Relaxed structures from a DFT study of F on O's site next to a vacancy of Zn in ZnO (P63mc)

They can include metastable forms, forms that only their symmetry keeps from distorting, and reference structures, such as a clean host or a free molecule. Many lattices were held, and may come from another functional. Learned potentials proposed many of the starting structures, and made any amorphous part.

A supercell with the defect (1 F, 69 O and 69 Zn atoms, net moment 1 μB), relaxed in HSE06:
139
Lattice="0 11.2078 -5.2115 8.0885 -8.4059 -5.2115 -8.0885 -8.4059 -5.2115" pbc="T T T"
O -0.009 -9.35 -13.657
O -0.022 -3.729 -13.646
Zn 1.618 -4.68 -13.104
Zn 0.006 -7.472 -13.041
Zn -1.616 -4.672 -13.028
Zn -3.236 -1.87 -13.023
Zn -0.002 -1.879 -13.028
Zn 3.238 -1.871 -13.027
O -1.619 -10.278 -11.051
O 1.614 -10.286 -11.05
O -3.241 -7.481 -11.056
O -0.007 -7.482 -11.053
O 3.231 -7.483 -11.053
O 1.615 -4.676 -11.09
O -0.012 -13.068 -11.045
O -1.627 -4.683 -11.045
O -3.236 -1.881 -11.042
O -0.004 -1.87 -11.049
O 3.238 -1.865 -11.048
O -4.84 0.921 -11.046
O -1.615 0.936 -11.041
O 1.617 0.943 -11.042
O 4.856 0.946 -11.05
Zn 0.006 -3.748 -10.45
Zn 3.223 -3.743 -10.453
Zn -6.466 1.909 -10.49
Zn 0.034 -14.963 -10.446
Zn -1.637 -12.141 -10.409
Zn 1.613 -12.148 -10.395
Zn -0.003 -9.345 -10.422
Zn -1.618 -6.55 -10.43
Zn 1.613 -6.533 -10.449
Zn -3.236 -3.743 -10.427
Zn -4.854 -0.931 -10.43
Zn -1.621 -0.938 -10.431
Zn 1.616 -0.936 -10.443
Zn 4.853 -0.927 -10.433
Zn -3.246 1.862 -10.415
Zn -0.004 1.875 -10.419
Zn 3.239 1.877 -10.428
Zn 6.486 1.87 -10.419
O 1.608 -6.533 -8.461
O -4.638 -6.415 -8.529
O -6.478 -3.738 -8.451
O -0.006 -3.745 -8.467
O 3.226 -3.741 -8.469
O -1.621 -0.941 -8.452
O 1.613 -0.941 -8.466
O 4.843 -0.927 -8.455
O -6.472 1.84 -8.452
O -1.616 -12.146 -8.438
O 1.616 -12.137 -8.428
O -3.221 -9.356 -8.448
O 0 -9.34 -8.441
O 3.235 -9.338 -8.442
O -1.624 -6.544 -8.444
O 4.839 -6.537 -8.447
O -3.242 -3.748 -8.441
O 6.45 -3.723 -8.446
O -4.85 -0.948 -8.444
O -3.237 1.864 -8.437
O -0.006 1.872 -8.431
O 3.233 1.874 -8.443
O 6.468 1.866 -8.442
O -4.829 4.681 -8.422
O -1.617 4.672 -8.437
O 1.617 4.682 -8.444
O 4.852 4.665 -8.441
Zn 1.619 0.917 -7.86
Zn -1.611 -10.288 -7.809
Zn 1.618 -10.27 -7.81
Zn 4.853 -10.28 -7.816
Zn -4.888 -10.247 -7.82
Zn -3.171 -7.545 -7.769
Zn 0.007 -7.473 -7.818
Zn 3.212 -7.468 -7.822
Zn -1.609 -4.672 -7.817
Zn 1.613 -4.665 -7.824
Zn 4.833 -4.666 -7.819
Zn -4.869 -4.588 -7.757
Zn -3.231 -1.866 -7.817
Zn 0.002 -1.879 -7.836
Zn 3.229 -1.875 -7.837
Zn -6.474 -1.844 -7.816
Zn 6.451 -1.848 -7.817
Zn -4.864 0.931 -7.829
Zn -1.63 0.922 -7.833
Zn 4.855 0.934 -7.831
Zn -3.234 3.733 -7.816
Zn 3.231 3.747 -7.83
Zn 0.003 3.754 -7.831
Zn -1.615 6.544 -7.812
Zn 1.617 6.568 -7.828
O -0.006 -1.867 -5.871
O 3.241 -1.867 -5.872
O 1.612 0.928 -5.867
O -3.217 -7.471 -5.825
O 0.004 -7.467 -5.838
O 3.233 -7.463 -5.842
O 6.463 -7.46 -5.841
O -4.849 -4.656 -5.819
O -1.612 -4.665 -5.842
O 1.616 -4.661 -5.847
O 4.844 -4.665 -5.844
O -3.239 -1.872 -5.84
O -1.628 0.923 -5.84
O -3.232 3.727 -5.833
O 0 3.74 -5.835
O 3.228 3.727 -5.84
O -1.62 6.536 -5.833
O 1.616 6.537 -5.841
O -0.008 9.335 -5.836
O -6.458 -7.451 -5.684
Zn -0.002 1.857 -5.367
Zn 3.213 1.845 -5.304
Zn -4.867 -6.553 -5.218
Zn -1.609 -6.525 -5.201
Zn 1.619 -6.522 -5.214
Zn 4.847 -6.524 -5.203
Zn -3.221 -3.736 -5.198
Zn 0.006 -3.717 -5.201
Zn 3.227 -3.717 -5.203
Zn -1.61 -0.953 -5.221
Zn -4.857 -0.941 -5.211
Zn 1.617 -0.944 -5.173
Zn 4.842 -0.949 -5.214
Zn -3.249 1.862 -5.217
Zn -1.629 4.674 -5.215
Zn 1.619 4.68 -5.228
Zn 0 7.481 -5.22
O 1.629 -1.039 -3.286
F -0.197 1.995 -3.322
O 3.253 -3.75 -3.232
O -3.236 -3.733 -3.226
O -0.015 -3.739 -3.231
O -1.62 -0.937 -3.243
Zn 0.049 -1.827 -2.609
Zn -1.724 0.862 -2.562
Zn -0.015 3.874 -2.55
